Relaxed structures: P63/mmc Dy(0001) on I4/mcm CuAl2(110)

7 cells of Dy(0001) on 4 of CuAl2(110), with [1-540] along [001]; the film is strained by +2.1% and +0.1% in the plane and −0.8% along its normal. The learned potential PET-MAD placed the film on the substrate, for up to three pairs of terminations. DFT then relaxed up to 6 Å on each side of the interface, with the rest of the substrate held and the rest of the film rigid, and the same atoms of each slab alone.

The interface (Al48Cu24Dy35), relaxed in r2SCAN+rVV10:
107
Lattice="9.5824 0 0 4.7912 8.4711 0 0 0 38.4" pbc="T T F"
Al 4.783 0.748 6.968
Al 9.574 0.748 6.968
Al 4.786 3.498 6.966
Al 9.577 3.498 6.966
Al 7.179 4.984 6.968
Al 11.97 4.984 6.968
Al 7.182 7.733 6.966
Al 11.973 7.733 6.966
Al 2.391 2.121 8.217
Al 7.183 2.121 8.217
Al 4.787 6.357 8.217
Al 9.578 6.357 8.217
Cu 1.195 0.005 9.102
Cu 3.589 0.005 9.105
Cu 5.986 0.005 9.102
Cu 8.381 0.005 9.105
Cu 3.59 4.241 9.102
Cu 5.985 4.24 9.105
Cu 8.381 4.241 9.102
Cu 10.776 4.24 9.105
Al 4.786 2.123 9.805
Al 9.577 2.123 9.805
Al 7.181 6.359 9.805
Al 11.973 6.359 9.805
Al 2.392 0.781 11.201
Al 7.184 0.781 11.201
Al 2.393 3.469 11.198
Al 7.185 3.469 11.198
Al 4.788 5.017 11.201
Al 9.579 5.017 11.201
Al 4.789 7.705 11.198
Al 9.58 7.705 11.198
Al 4.791 2.118 12.525
Al 9.582 2.118 12.525
Al 7.187 6.353 12.525
Al 11.978 6.353 12.525
Cu 1.205 0.009 13.273
Cu 8.376 0.015 13.278
Cu 3.595 4.243 13.281
Cu 5.988 4.243 13.29
Cu 8.376 4.225 13.276
Cu 10.787 4.224 13.279
Cu 8.386 8.466 13.282
Cu 10.78 8.462 13.275
Al 9.581 6.341 14.021
Al 4.791 6.366 14.024
Al 2.41 2.118 14.065
Al 7.168 2.118 14.076
Al 9.595 0.689 15.346
Al 4.793 0.765 15.361
Al 4.79 3.482 15.379
Al 9.575 3.556 15.354
Al 7.189 4.988 15.409
Al 11.973 4.979 15.392
Al 7.185 7.708 15.392
Al 11.984 7.726 15.386
Al 9.579 6.292 16.68
Al 4.796 6.414 16.678
Al 2.504 2.114 16.763
Al 7.058 2.131 16.785
Cu 8.424 8.416 17.442
Cu 10.744 8.429 17.433
Al 9.579 2.116 17.543
Cu 3.62 4.288 17.455
Cu 5.946 4.301 17.473
Cu 1.21 0.016 17.598
Cu 8.369 0.025 17.578
Cu 8.369 4.214 17.622
Cu 10.796 4.222 17.603
Al 11.984 6.372 18.031
Al 7.196 6.353 18.094
Al 4.764 2.129 18.18
Dy 9.71 5.794 19.863
Dy 4.722 6.941 19.895
Dy 2.891 0.237 20.091
Dy 6.54 0.536 20.07
Dy 3.08 3.876 20.163
Dy 6.603 4.03 20.175
Dy 9.579 2.177 20.362
Dy 8.105 6.238 22.85
Dy 11.641 7.213 22.848
Dy 0.681 0.178 22.949
Dy 4.198 1.45 22.87
Dy 7.534 2.473 23.008
Dy 10.825 3.774 22.996
Dy 4.784 4.998 23.008
Dy 6.155 0.915 25.71
Dy 9.578 2.125 25.71
Dy 3.417 3.335 25.71
Dy 6.84 4.545 25.71
Dy 10.262 5.755 25.71
Dy 4.102 6.966 25.71
Dy 7.524 8.176 25.71
Dy 0.66 0.113 28.551
Dy 4.083 1.324 28.551
Dy 7.505 2.534 28.551
Dy 10.927 3.744 28.551
Dy 4.767 4.954 28.551
Dy 8.19 6.164 28.551
Dy 11.612 7.374 28.551
Dy 6.157 0.9 31.27
Dy 9.579 2.11 31.27
Dy 3.419 3.32 31.27
Dy 6.841 4.53 31.27
Dy 10.264 5.74 31.27
Dy 4.103 6.951 31.27
Dy 7.526 8.161 31.27

The strained slab of P63/mmc Dy(0001) alone (Dy35), relaxed in r2SCAN+rVV10:
35
Lattice="9.5824 0 0 4.7912 8.4711 0 0 0 25.6" pbc="T T F"
Dy 6.163 0.92 7.312
Dy 9.583 2.129 7.306
Dy 3.425 3.341 7.31
Dy 6.848 4.55 7.312
Dy 10.268 5.759 7.31
Dy 4.108 6.97 7.31
Dy 7.532 8.181 7.318
Dy 0.65 0.13 10.009
Dy 4.074 1.341 10.011
Dy 7.497 2.55 10.01
Dy 10.918 3.759 10.008
Dy 4.758 4.971 10.009
Dy 8.181 6.18 10.012
Dy 11.602 7.39 10.009
Dy 6.152 0.932 12.811
Dy 9.575 2.142 12.811
Dy 3.415 3.352 12.811
Dy 6.837 4.562 12.811
Dy 10.259 5.772 12.811
Dy 4.099 6.983 12.811
Dy 7.521 8.193 12.811
Dy 0.658 0.13 15.651
Dy 4.08 1.341 15.651
Dy 7.502 2.551 15.651
Dy 10.925 3.761 15.651
Dy 4.764 4.971 15.651
Dy 8.187 6.181 15.651
Dy 11.609 7.391 15.651
Dy 6.154 0.917 18.37
Dy 9.576 2.127 18.37
Dy 3.416 3.337 18.37
Dy 6.839 4.547 18.37
Dy 10.261 5.757 18.37
Dy 4.101 6.968 18.37
Dy 7.523 8.178 18.37

The interface (Al48Cu24Dy35), relaxed in r2SCAN+rVV10:
107
Lattice="9.5824 0 0 4.7912 8.4711 0 0 0 38.4" pbc="T T F"
Al 4.788 2.121 6.903
Al 9.579 2.121 6.903
Al 7.183 6.357 6.903
Al 11.975 6.357 6.903
Cu 1.197 0.002 7.342
Cu 3.594 0 7.338
Cu 5.989 0.002 7.342
Cu 8.385 0 7.338
Cu 3.593 4.237 7.342
Cu 5.99 4.236 7.338
Cu 8.384 4.237 7.342
Cu 10.781 4.236 7.338
Al 2.395 2.119 8.051
Al 7.186 2.119 8.051
Al 4.791 6.355 8.051
Al 9.582 6.355 8.051
Al 4.79 0.754 9.444
Al 9.581 0.754 9.444
Al 4.79 3.489 9.443
Al 9.581 3.489 9.443
Al 7.186 4.99 9.444
Al 11.977 4.99 9.444
Al 7.185 7.725 9.443
Al 11.976 7.725 9.443
Al 2.396 2.118 10.777
Al 7.187 2.118 10.777
Al 4.792 6.354 10.777
Al 9.583 6.354 10.777
Cu 1.198 0 11.53
Cu 3.593 0 11.53
Cu 5.989 0 11.53
Cu 8.385 0 11.53
Cu 3.593 4.236 11.53
Cu 5.989 4.236 11.53
Cu 8.385 4.236 11.53
Cu 10.78 4.236 11.53
Al 4.791 2.118 12.299
Al 9.582 2.118 12.299
Al 7.187 6.353 12.299
Al 11.978 6.353 12.299
Al 2.335 0.772 13.627
Al 7.173 0.776 13.617
Al 7.204 3.445 13.609
Al 2.458 3.465 13.626
Al 4.832 5.003 13.646
Al 9.593 5.014 13.596
Al 4.755 7.71 13.649
Al 9.577 7.694 13.599
Al 9.611 2.065 15.02
Al 4.771 2.161 15.023
Al 7.165 6.302 14.984
Al 12.005 6.402 14.972
Cu 10.849 4.265 15.645
Cu 8.32 8.439 15.637
Cu 5.926 0.048 15.675
Cu 8.461 4.176 15.653
Cu 8.335 0.013 15.807
Cu 6.046 4.214 15.785
Cu 3.638 4.306 15.803
Cu 5.951 8.404 15.814
Al 9.576 6.354 16.526
Al 2.402 2.124 16.587
Al 7.186 2.125 16.651
Al 4.811 6.34 16.868
Al 11.992 5.506 17.75
Al 4.369 0.657 17.793
Al 10.034 3.598 17.831
Al 7.169 7.25 17.798
Al 9.552 0.74 17.907
Al 4.839 3.507 17.895
Al 7.536 4.552 17.879
Al 11.652 8.222 17.942
Dy 9.592 6.368 19.685
Dy 2.089 0.498 20.219
Dy 8.726 2.621 20.227
Dy 2.757 3.862 20.24
Dy 5.552 1.639 20.253
Dy 6.083 5.239 20.264
Dy 13.171 7.423 20.254
Dy 10.234 4.397 22.934
Dy 7.549 6.815 22.932
Dy 10.934 7.981 22.931
Dy 9.569 0.721 23.006
Dy 3.416 1.954 23.027
Dy 6.825 3.181 23.039
Dy 4.08 5.554 23.05
Dy 2.076 0.313 25.75
Dy 5.498 1.524 25.75
Dy 8.921 2.734 25.75
Dy 2.76 3.944 25.75
Dy 6.183 5.154 25.75
Dy 9.605 6.364 25.75
Dy 13.027 7.574 25.75
Dy 9.586 0.722 28.591
Dy 3.426 1.932 28.591
Dy 6.848 3.142 28.591
Dy 10.27 4.353 28.591
Dy 4.11 5.563 28.591
Dy 7.532 6.773 28.591
Dy 10.955 7.983 28.591
Dy 2.077 0.298 31.31
Dy 5.5 1.508 31.31
Dy 8.922 2.719 31.31
Dy 2.762 3.929 31.31
Dy 6.184 5.139 31.31
Dy 9.607 6.349 31.31
Dy 13.029 7.559 31.31
